Relaxed structures from a DFT study of Ga on Hf's site near the interface of amorphous HfO2 on amorphous InGaZn4O7

They can include metastable forms and reference structures, such as a clean host or a free molecule. Learned potentials proposed many of the starting structures, and made any amorphous part.

A periodic cell (Ga12Hf39In11O157Zn44, charge +1), relaxed in r2SCAN:
263
Lattice="11 0 0 0 11 0 0 0 26.5684" pbc="T T T"
O 4.394 8.622 0.161
O 10.95 7.146 0.616
O 2.948 6.51 0.659
In 1.372 2.561 0.861
O 6.746 8.967 0.944
O 9.688 9.514 0.89
Zn 7.322 7.116 1.15
Zn 0.147 10.785 1.055
O 6.154 5.559 1.326
Zn 5.896 1.802 1.426
Zn 2.841 8.379 1.45
O 1.301 4.52 1.506
O 1.855 9.983 1.492
O 5.155 10.993 1.517
In 7.968 10.513 1.62
O 10.816 1.573 2.031
Zn 4.395 6.033 1.974
Zn 3.304 0.093 2.148
Zn 10.156 7.941 2.219
O 7.761 1.452 2.325
O 2.588 1.881 2.464
Zn 5.502 9.159 2.535
O 5.37 3.256 2.551
O 8.873 4.132 2.691
Zn 6.901 4.376 2.713
Ga 9.266 2.366 2.796
O 8.403 7.269 2.803
O 4.22 7.809 2.891
Zn 1.459 5.197 3.252
O 3.449 5.423 3.624
O 7.032 9.962 3.592
Zn 0.966 1.852 3.719
In 3.708 3.223 3.73
O 0.094 6.514 3.684
O 10.251 9.181 3.923
O 3.992 10.588 3.991
In 9.031 5.72 4.139
Zn 5.784 0.261 4.382
O 9.944 1.882 4.524
O 1.703 3.531 4.455
Zn 8.201 8.719 4.502
O 7.069 4.894 4.624
Ga 3.614 7.05 4.62
O 2.184 8.362 4.579
Zn 10.149 10.947 4.734
Ga 0.4 7.965 4.785
O 5.022 2.08 5.015
O 1.271 0.309 5.086
Ga 2.741 10.041 5.158
Zn 6.364 3.371 5.49
O 8.266 7.202 5.687
O 5.049 7.392 5.721
Zn 1.037 4.699 5.93
O 10.037 4.967 5.879
Zn 9.56 3.074 6.12
Zn 6.523 6.154 6.113
O 8.886 10.382 6.101
O 2.378 6.103 6.262
O 6.008 10.863 6.378
Ga 1.186 1.364 6.638
O 0.088 7.942 6.588
O 7.765 2.427 6.73
Zn 5.369 8.998 6.747
Zn 4.673 1.321 6.759
Ga 7.691 0.509 6.933
O 0.456 3.003 6.931
O 5.357 4.514 6.879
O 3.307 9.512 6.872
In 9.469 6.579 7.344
O 2.856 1.147 7.394
Zn 10.199 9.573 7.38
Zn 3.711 5.304 7.467
Zn 1.989 7.665 7.552
O 0.102 0.306 7.697
O 7.634 5.533 7.978
O 6.364 8.353 8.345
In 6.59 3.662 8.421
O 5.237 2.026 8.496
Ga 2.675 10.467 8.453
O 7.72 0.278 8.744
Zn 0.648 3.892 8.723
O 10.705 5.584 8.745
O 3.5 6.906 8.831
O 9.415 8.391 8.76
O 1.473 9.095 8.832
O 2.615 4.148 8.866
Zn 3.324 2.362 9.205
Ga 0.246 0.927 9.437
Zn 4.648 8.359 9.436
Zn 5.762 0.545 9.601
In 6.754 6.465 9.619
O 4.21 10.254 9.581
O 2.052 0.777 9.824
O 10.679 2.598 9.806
In 7.727 9.35 9.802
O 5.358 4.897 10.02
In 10.974 8.936 10.318
Zn 8.28 1.358 10.426
O 7.386 3.126 10.402
In 3.297 5.514 10.422
O 10.125 10.87 10.383
Ga 10.3 5.922 10.483
O 8.447 6.129 10.893
O 6.055 8.003 10.854
O 4.087 2.092 11.038
O 0.562 7.111 11.098
O 6.906 10.987 11.08
Zn 5.593 3.353 11.348
O 8.95 8.869 11.508
In 3.343 10.972 11.504
Zn 8.428 4.274 11.64
O 10.433 4.551 11.732
Zn 10.777 2.628 11.762
O 1.609 9.78 11.927
O 2.3 4.576 12.041
O 3.731 6.872 12.091
Zn 2.086 7.943 12.222
Zn 9.448 10.625 12.247
O 9.097 1.591 12.286
Zn 2.75 2.66 12.383
Zn 8.324 7.395 12.574
Ga 5.186 7.934 12.568
O 4.725 9.728 12.596
O 1.028 1.805 12.944
Zn 6.411 10.767 12.928
O 5.166 4.001 13.146
Zn 0.589 5.432 13.082
O 3.692 0.903 13.444
O 6.556 7.022 13.427
Zn 3.525 5.144 13.524
O 8.2 4.103 13.561
Zn 1.097 10.826 13.687
O 6.563 1.607 13.762
O 1.43 7.08 13.817
Ga 8.293 2.275 13.855
O 9.578 6.675 13.899
O 10.24 9.964 13.877
Zn 6.503 5.072 13.979
Zn 10.806 8.122 14.312
O 7.193 9.594 14.264
O 2.956 3.176 14.38
Hf 4.822 2.219 14.641
O 10.95 4.255 14.637
Zn 4.079 10.22 14.588
O 4.521 8.197 14.748
O 2.206 9.643 14.871
Hf 1.127 2.643 14.957
O 9.364 1.538 15.169
O 3.195 5.713 15.34
Hf 8.76 10.343 15.348
Hf 9.323 5.267 15.364
Hf 2.602 7.648 15.519
Hf 6.503 7.834 15.541
O 1.047 0.788 15.553
O 7.299 5.888 15.599
O 4.761 0.677 15.976
O 5.136 3.734 15.998
O 8.468 8.371 16.109
O 8.243 3.77 16.239
O 0.657 7.953 16.173
O 7.546 0.481 16.508
O 10.256 10.03 16.637
O 1.823 3.25 16.773
Hf 1.337 10.257 16.887
Hf 3.407 4.535 16.988
O 5.486 6.625 17.031
O 5.884 9.139 17.001
O 9.866 6.046 17.148
Hf 8.737 2.065 17.208
O 2.943 8.854 17.196
Hf 6.629 4.735 17.373
Hf 10.048 8.059 17.409
Hf 5.848 0.088 17.64
O 3.023 6.281 17.98
O 1.896 0.711 18.107
O 10.256 3.513 18.101
Hf 4.495 7.963 18.214
O 10.138 1.032 18.318
O 7.187 2.804 18.258
O 4.868 4.285 18.453
Hf 0.907 2.354 18.575
O 7.733 5.744 18.74
O 0.353 9.278 18.657
O 8.789 8.642 18.944
O 7.477 0.245 18.985
O 4.751 9.913 18.973
O 5.064 1.513 19.202
O 2.304 3.89 19.156
Hf 9.598 5.068 19.271
O 0.505 6.66 19.536
Hf 9.363 10.599 19.579
Ga 2.215 5.846 19.678
O 5.701 7.425 19.821
Hf 4.133 3.268 20.048
Hf 7.139 1.961 20.235
O 8.548 3.55 20.324
O 2.963 7.638 20.302
Hf 7.676 7.706 20.331
Hf 1.089 8.629 20.371
O 0.546 1.987 20.556
O 2.373 10.264 20.58
Hf 4.313 10.981 20.55
O 8.905 1.083 20.86
O 10.697 4.537 20.954
O 8.969 6.404 20.963
O 10.869 10.29 21.042
O 3.251 1.688 21.119
O 5.844 3.397 21.102
O 3.526 5.142 21.077
O 8.319 9.518 21.312
O 6.123 0.527 21.436
Hf 9.887 2.713 21.641
Hf 4.668 7.386 21.623
Hf 1.526 0.678 21.806
O 4.696 9.444 21.886
O 10.909 7.99 22.12
O 6.692 7.975 22.186
Hf 10.26 5.845 22.447
O 1.337 5.993 22.455
O 5.729 5.869 22.617
O 7.875 2.558 22.726
Hf 6.569 10.038 22.706
Hf 6.472 4.052 22.946
Hf 9.882 9.857 22.857
O 10.809 1.109 22.99
O 1.726 3.329 23.024
O 1.619 9.733 23.024
Hf 2.916 4.819 23.056
O 10.3 3.88 23.33
O 3.502 7.265 23.311
O 8.262 5.44 23.493
O 4.577 3.514 23.611
Hf 1.449 7.728 23.558
O 8.264 10.881 23.585
O 2.355 1.025 23.754
O 8.8 8.276 23.837
Hf 7.101 7.079 24.112
O 5.716 0.617 24.235
Hf 0.548 2.482 24.497
O 6.003 8.882 24.513
O 10.941 6.706 24.616
Hf 7.706 1.471 24.679
O 10.804 9.606 24.743
Hf 4.019 1.923 24.823
Zn 9.09 4.104 24.894
O 2.486 5.671 24.898
O 7.135 3.558 24.995
Hf 1.833 10.459 24.997
O 9.494 2.141 25.169
O 5.587 6.113 25.249
O 2.191 8.456 25.317
Hf 3.903 7.179 25.457
O 2.4 2.867 25.642
Hf 9.814 8.096 25.704
O 3.654 0.053 25.754
O 0.009 4.065 25.824
O 8.146 6.992 25.95
O 0.766 0.878 26.038
Hf 5.528 10.19 26.063
O 7.269 0.368 26.338
Zn 5.891 4.435 26.279
O 5.149 2.623 26.361
Hf 1.081 5.672 26.421

A periodic cell (Ga12Hf39In11O157Zn44, charge +1), relaxed in r2SCAN:
263
Lattice="11 0 0 0 11 0 0 0 26.5684" pbc="T T T"
O 4.437 8.584 0.118
O 10.954 7.152 0.611
O 2.958 6.467 0.667
In 1.504 2.511 0.915
O 9.727 9.535 0.894
O 6.768 9 0.971
Zn 0.193 10.785 1.085
Zn 7.337 7.139 1.151
O 6.191 5.561 1.312
Zn 2.895 8.369 1.445
Zn 5.879 1.819 1.475
O 1.235 4.481 1.479
O 1.906 9.976 1.467
O 5.177 10.999 1.539
In 7.997 10.528 1.638
O 10.868 1.576 2.037
Zn 4.44 6.008 1.986
Zn 3.341 0.06 2.195
Zn 10.163 7.941 2.228
O 7.799 1.471 2.318
O 2.642 1.855 2.533
O 5.379 3.286 2.592
Zn 5.547 9.15 2.575
O 8.907 4.139 2.688
Zn 6.933 4.378 2.706
Ga 9.307 2.376 2.794
O 8.417 7.277 2.809
O 4.246 7.799 2.876
Zn 1.455 5.181 3.225
O 3.438 5.427 3.608
O 7.061 9.981 3.616
O 0.107 6.512 3.673
Zn 0.981 1.849 3.755
In 3.735 3.239 3.783
O 10.27 9.184 3.925
O 4.014 10.557 4.026
In 9.04 5.726 4.142
Zn 5.798 0.262 4.402
O 9.963 1.879 4.527
O 1.71 3.541 4.453
Zn 8.22 8.727 4.525
O 7.09 4.887 4.63
Ga 3.611 7.045 4.612
O 2.192 8.36 4.566
Zn 10.154 10.944 4.746
Ga 0.411 7.957 4.784
O 5.032 2.065 5.042
O 1.277 0.299 5.104
Ga 2.743 10.029 5.18
Zn 6.38 3.363 5.481
O 8.275 7.202 5.692
O 5.054 7.383 5.701
Zn 1.038 4.699 5.932
O 10.044 4.963 5.878
Zn 9.561 3.072 6.124
Zn 6.526 6.145 6.106
O 8.892 10.369 6.108
O 2.383 6.098 6.253
O 6.009 10.849 6.392
O 0.095 7.933 6.585
Ga 1.178 1.354 6.658
O 7.77 2.411 6.732
Zn 5.37 8.986 6.727
Zn 4.67 1.302 6.777
Ga 7.695 0.494 6.943
O 0.458 3 6.935
O 5.343 4.495 6.871
O 3.295 9.487 6.89
In 9.467 6.572 7.344
O 2.848 1.127 7.407
Zn 10.21 9.558 7.391
Zn 3.702 5.288 7.469
Zn 1.983 7.656 7.555
O 0.079 0.308 7.709
O 7.627 5.508 7.96
O 6.358 8.334 8.319
In 6.577 3.64 8.411
O 5.221 2.012 8.51
Ga 2.654 10.453 8.468
Zn 0.634 3.881 8.735
O 10.7 5.579 8.744
O 7.707 0.263 8.752
O 3.486 6.892 8.825
O 9.407 8.38 8.764
O 1.442 9.088 8.834
O 2.601 4.14 8.87
Zn 3.302 2.35 9.211
Zn 4.631 8.357 9.397
Ga 0.22 0.922 9.452
Zn 5.739 0.529 9.611
In 6.729 6.451 9.582
O 4.187 10.243 9.588
O 2.025 0.762 9.833
O 10.662 2.595 9.822
In 7.712 9.338 9.792
O 5.339 4.887 10.023
In 10.958 8.938 10.339
O 7.348 3.091 10.391
In 3.277 5.505 10.428
O 10.1 10.874 10.408
Zn 8.254 1.328 10.452
Ga 10.277 5.917 10.478
O 6.038 7.996 10.811
O 8.416 6.118 10.863
O 4.04 2.083 11.047
O 0.528 7.102 11.116
O 6.875 10.966 11.087
Zn 5.55 3.328 11.34
O 8.932 8.871 11.503
In 3.307 10.968 11.519
Zn 8.403 4.246 11.583
O 10.394 4.537 11.717
Zn 10.728 2.609 11.786
O 1.571 9.766 11.937
O 2.253 4.58 12.04
O 3.695 6.866 12.086
Zn 2.053 7.934 12.247
O 9.051 1.571 12.325
Zn 9.412 10.612 12.278
Zn 2.688 2.66 12.384
Zn 8.286 7.388 12.527
Ga 5.151 7.942 12.494
O 4.679 9.713 12.589
Zn 6.351 10.774 12.936
O 0.986 1.776 12.961
O 5.079 3.986 13.138
Zn 0.559 5.43 13.063
O 6.513 7.056 13.374
O 3.67 0.895 13.459
O 8.118 4.076 13.496
Zn 3.434 5.129 13.562
Zn 1.056 10.8 13.705
O 6.504 1.613 13.766
O 9.531 6.642 13.835
O 1.399 7.072 13.844
Ga 8.239 2.254 13.907
Zn 6.416 5.101 13.861
O 10.203 9.933 13.918
Zn 10.748 8.07 14.333
O 7.16 9.616 14.267
O 2.879 3.174 14.397
Hf 4.75 2.216 14.628
O 10.899 4.222 14.583
Zn 4.021 10.218 14.607
O 4.469 8.197 14.789
O 2.151 9.64 14.914
Hf 1.05 2.611 14.971
O 9.381 1.545 15.193
Hf 9.189 5.159 15.197
O 3.13 5.716 15.384
Hf 8.741 10.32 15.374
O 7.178 5.865 15.496
Hf 6.465 7.853 15.489
O 0.983 0.763 15.594
Hf 2.569 7.668 15.551
O 4.7 0.714 16.018
O 5.055 3.734 16.032
O 8.075 3.672 16.143
O 8.426 8.356 16.067
O 0.596 7.968 16.199
O 7.481 0.533 16.425
O 1.777 3.229 16.79
O 10.157 10.022 16.783
O 9.574 5.993 16.947
Hf 1.265 10.248 16.918
Hf 3.337 4.527 17.01
O 5.492 6.68 17.03
O 5.87 9.185 16.975
O 2.911 8.871 17.248
Hf 8.71 2.039 17.261
Hf 6.545 4.774 17.268
Hf 9.986 7.965 17.416
Hf 5.841 0.125 17.591
O 10.233 3.496 17.936
O 3.045 6.322 18.013
O 1.844 0.699 18.152
Hf 4.53 8.03 18.208
O 10.18 1.073 18.378
O 7.393 3.109 18.423
O 4.872 4.354 18.438
Hf 0.882 2.366 18.568
O 7.605 5.881 18.735
O 10.907 6.393 18.774
O 0.334 9.164 18.755
O 7.602 0.489 18.858
O 8.68 8.681 18.892
Hf 9.336 4.996 19.018
O 4.804 9.975 18.986
O 2.365 3.92 19.144
O 5.163 1.594 19.191
Hf 9.398 10.578 19.549
Ga 2.454 5.863 19.732
O 5.727 7.49 19.836
Hf 4.231 3.318 20.039
O 0.724 6.624 19.956
Hf 7.245 2.043 20.304
Hf 7.728 7.651 20.312
O 8.921 3.612 20.431
O 3.042 7.711 20.369
Hf 1.225 8.828 20.473
Hf 4.405 0.063 20.556
O 0.556 2.194 20.623
O 2.46 10.428 20.604
O 8.924 1.021 20.907
O 9.113 6.32 20.897
O 10.96 10.432 21.033
O 3.36 1.786 21.141
O 5.944 3.502 21.086
O 3.578 5.149 21.123
O 8.445 9.49 21.276
O 6.227 0.56 21.387
Hf 4.738 7.455 21.658
Hf 1.614 0.855 21.826
Hf 9.853 2.566 21.85
O 4.747 9.52 21.905
O 0.009 8.102 22.107
O 6.759 8.036 22.177
O 1.23 5.966 22.481
O 7.832 2.553 22.649
O 5.791 5.931 22.616
Hf 10.069 6.178 22.706
Hf 6.623 10.085 22.705
Hf 9.956 9.898 22.812
O 10.886 1.075 23.025
O 1.686 3.233 22.988
Hf 6.462 4.101 23.01
O 10.27 4.153 23.016
Hf 2.799 4.774 23.042
O 1.742 9.722 23.011
O 3.544 7.265 23.326
Hf 1.537 7.737 23.546
O 4.553 3.552 23.61
O 8.206 5.48 23.559
O 8.319 10.84 23.61
O 8.985 8.064 23.681
O 2.412 1.025 23.785
Hf 7.09 7.123 24.117
O 5.768 0.663 24.195
O 6.123 8.958 24.505
Hf 0.616 2.449 24.573
O 10.993 6.755 24.645
Hf 7.729 1.483 24.698
O 10.826 9.635 24.713
Zn 9.155 4.135 24.831
Hf 4.089 1.937 24.851
O 2.476 5.651 24.881
O 9.562 2.15 24.966
O 7.162 3.531 24.972
Hf 1.896 10.444 24.997
O 5.617 6.105 25.237
O 2.202 8.433 25.333
Hf 3.911 7.118 25.481
O 3.71 0.04 25.748
O 2.42 2.892 25.663
O 0.004 4.122 25.679
Hf 9.863 8.144 25.721
O 8.156 7.136 25.934
O 0.828 0.873 26.052
Hf 5.57 10.179 26.111
O 7.319 0.38 26.334
Zn 5.939 4.401 26.288
O 5.131 2.607 26.395
Hf 1.083 5.666 26.419

A periodic cell (Ga12Hf39In11O157Zn44, charge +1), relaxed in r2SCAN:
263
Lattice="11 0 0 0 11 0 0 0 26.5684" pbc="T T T"
O 4.415 8.537 0.119
O 10.928 7.124 0.613
O 2.926 6.426 0.681
In 1.525 2.47 0.905
O 9.718 9.515 0.876
O 6.75 8.974 0.971
Zn 0.205 10.747 1.076
Zn 7.324 7.118 1.158
O 6.181 5.54 1.322
Zn 5.872 1.782 1.465
O 1.226 4.436 1.486
Zn 2.879 8.34 1.453
O 5.154 10.967 1.536
O 1.87 9.923 1.589
In 7.988 10.505 1.625
O 10.882 1.552 2.02
Zn 4.436 5.999 1.993
Zn 3.33 0.025 2.216
Zn 10.17 7.939 2.228
O 7.809 1.449 2.309
O 2.656 1.836 2.53
O 5.402 3.25 2.594
Zn 5.539 9.139 2.585
O 8.917 4.122 2.68
Zn 6.944 4.354 2.704
Ga 9.32 2.358 2.77
O 8.423 7.265 2.805
O 4.244 7.782 2.883
Zn 1.469 5.164 3.218
O 3.449 5.41 3.616
O 7.066 9.969 3.61
Zn 0.991 1.841 3.742
O 0.127 6.504 3.668
In 3.752 3.222 3.777
O 10.275 9.174 3.921
O 4.04 10.548 4.04
In 9.056 5.714 4.13
Zn 5.821 0.264 4.402
O 9.981 1.875 4.511
O 1.728 3.526 4.452
Zn 8.229 8.716 4.508
O 7.105 4.885 4.623
Ga 3.618 7.031 4.625
O 2.207 8.354 4.583
Zn 10.171 10.94 4.733
Ga 0.425 7.955 4.777
O 5.054 2.065 5.043
O 1.295 0.294 5.1
Ga 2.759 10.025 5.183
Zn 6.399 3.365 5.483
O 8.29 7.2 5.684
O 5.068 7.385 5.704
Zn 1.062 4.702 5.919
O 10.065 4.965 5.868
Zn 9.586 3.072 6.108
Zn 6.543 6.149 6.094
O 8.914 10.38 6.104
O 2.407 6.103 6.25
O 6.035 10.851 6.392
Ga 1.205 1.361 6.644
O 0.113 7.94 6.582
O 7.795 2.422 6.725
Zn 5.388 8.99 6.728
Zn 4.698 1.3 6.776
Ga 7.719 0.506 6.936
O 0.482 3.005 6.925
O 5.37 4.512 6.872
O 3.318 9.494 6.896
In 9.487 6.582 7.33
O 2.874 1.14 7.398
Zn 10.23 9.57 7.38
Zn 3.73 5.308 7.473
Zn 2.009 7.676 7.549
O 0.112 0.314 7.702
O 7.654 5.526 7.968
O 6.377 8.354 8.328
In 6.604 3.665 8.414
O 5.255 2.033 8.498
Ga 2.681 10.473 8.466
O 7.734 0.285 8.747
Zn 0.66 3.9 8.716
O 10.726 5.598 8.727
O 3.511 6.917 8.826
O 9.426 8.398 8.759
O 1.471 9.107 8.834
O 2.624 4.165 8.872
Zn 3.339 2.378 9.193
Ga 0.252 0.943 9.438
Zn 4.655 8.38 9.416
Zn 5.769 0.562 9.617
In 6.755 6.478 9.584
O 4.217 10.271 9.586
O 2.057 0.798 9.826
O 10.667 2.614 9.786
In 7.732 9.361 9.791
O 5.365 4.916 10.021
In 10.972 8.963 10.322
Zn 8.293 1.376 10.413
O 7.383 3.137 10.401
In 3.31 5.534 10.431
O 10.125 10.9 10.393
Ga 10.297 5.945 10.454
O 6.071 8.02 10.827
O 8.445 6.149 10.867
O 4.097 2.123 11.024
O 6.921 0.006 11.086
O 0.547 7.129 11.099
Zn 5.59 3.382 11.358
In 3.343 0.006 11.51
O 8.954 8.891 11.501
Zn 8.431 4.291 11.612
Zn 10.769 2.648 11.743
O 10.426 4.57 11.698
O 1.598 9.799 11.9
O 2.299 4.623 12.054
O 3.725 6.907 12.08
Zn 2.087 7.966 12.193
Zn 9.408 10.651 12.246
O 9.088 1.622 12.291
Zn 2.748 2.696 12.35
Zn 8.319 7.405 12.534
Ga 5.183 7.966 12.52
O 4.714 9.746 12.571
O 1.039 1.827 12.898
Zn 6.367 10.825 12.921
Zn 0.593 5.46 13.03
O 5.153 4.045 13.164
O 3.738 0.948 13.434
O 6.556 7.074 13.398
O 8.192 4.138 13.541
Zn 3.482 5.137 13.61
Zn 1.067 10.861 13.616
O 6.545 1.655 13.773
O 1.402 7.115 13.796
Ga 8.274 2.308 13.852
Zn 6.496 5.127 13.943
O 9.554 6.69 13.879
O 10.209 9.994 13.885
Zn 10.768 8.144 14.278
O 7.149 9.668 14.278
O 2.945 3.216 14.35
O 10.931 4.271 14.571
Zn 4.086 10.269 14.571
Hf 4.8 2.258 14.652
O 4.505 8.204 14.727
O 2.211 9.699 14.82
Hf 1.121 2.686 14.926
O 9.328 1.558 15.172
Hf 9.296 5.25 15.3
Hf 8.732 10.398 15.347
O 3.111 5.741 15.445
Hf 2.594 7.695 15.446
O 1 0.818 15.481
Hf 6.475 7.874 15.494
O 7.283 5.935 15.569
O 4.733 0.719 16.008
O 5.091 3.761 16.059
O 0.625 8.086 16.149
O 8.431 8.409 16.058
O 8.174 3.787 16.214
O 7.513 0.514 16.532
O 1.796 3.274 16.73
O 10.205 10.099 16.709
Hf 1.309 10.269 16.739
O 5.463 6.658 17
O 5.866 9.165 16.993
Hf 3.393 4.548 17.108
O 9.855 6.077 17.072
Hf 8.736 2.09 17.229
O 2.922 8.818 17.164
Hf 6.628 4.804 17.355
Hf 9.97 8.095 17.354
Hf 5.823 0.104 17.637
O 10.267 3.482 17.885
O 1.78 0.672 18.056
O 3.047 6.271 18.208
Hf 4.502 7.99 18.178
O 10.077 1.075 18.428
O 7.313 2.953 18.376
Hf 0.91 2.37 18.521
O 4.97 4.388 18.494
O 7.75 5.895 18.734
O 0.411 9.338 18.753
O 8.716 8.679 18.904
O 7.451 0.313 19.009
O 2.517 3.67 19.017
O 4.711 9.94 18.987
Hf 9.634 5.014 19.097
O 0.359 7.848 19.079
O 5.124 1.556 19.212
Hf 9.282 10.607 19.607
O 0.436 5.431 19.732
Ga 2.209 5.818 19.835
O 5.641 7.422 19.829
Hf 4.239 3.314 20.046
Hf 7.192 2.014 20.298
Hf 7.689 7.588 20.262
O 8.905 3.598 20.362
Hf 4.383 0.057 20.577
O 0.534 2.218 20.579
O 2.801 7.591 20.591
O 2.407 10.557 20.61
Hf 1.241 8.935 20.69
O 8.851 1.03 20.961
O 9.068 6.345 20.952
O 5.971 3.49 21.108
O 3.45 5.046 21.129
O 10.853 10.428 21.078
O 3.401 1.817 21.207
O 8.348 9.467 21.304
O 6.167 0.561 21.457
Hf 4.686 7.378 21.67
Hf 1.603 1.006 21.832
Hf 9.822 2.592 21.812
O 4.713 9.456 21.869
O 10.97 8.018 22.125
O 6.712 7.956 22.16
O 1.171 5.863 22.504
O 5.723 5.87 22.619
O 7.839 2.554 22.697
Hf 10.024 6.121 22.729
Hf 6.594 10.012 22.678
Hf 9.879 9.841 22.828
O 1.746 9.569 22.917
O 10.847 1.096 23.03
O 1.627 3.112 22.957
Hf 6.43 4.062 23.036
O 10.22 4.089 23.088
Hf 2.744 4.666 23.055
O 3.537 7.193 23.362
O 4.508 3.499 23.624
O 8.153 5.439 23.57
Hf 1.519 7.619 23.553
O 8.269 10.797 23.623
O 2.437 0.934 23.749
O 8.938 8.036 23.692
Hf 7.047 7.084 24.122
O 5.717 0.633 24.242
O 6.093 8.925 24.492
Hf 0.52 2.404 24.605
Hf 7.694 1.444 24.703
O 10.942 6.708 24.659
O 10.814 9.597 24.683
Hf 4.062 1.875 24.859
Zn 9.091 4.087 24.877
O 2.414 5.612 24.879
Hf 1.872 10.382 24.922
O 7.119 3.488 25.013
O 9.514 2.083 25.076
O 5.59 6.059 25.247
O 2.176 8.388 25.324
Hf 3.878 7.062 25.496
O 2.358 2.856 25.62
O 10.944 4.089 25.709
Hf 9.834 8.116 25.722
O 3.651 10.98 25.767
O 8.13 7.106 25.935
O 0.828 0.8 26.026
Hf 5.533 10.143 26.11
O 7.273 0.354 26.346
Zn 5.894 4.36 26.318
O 5.05 2.584 26.422
Hf 1.041 5.624 26.434
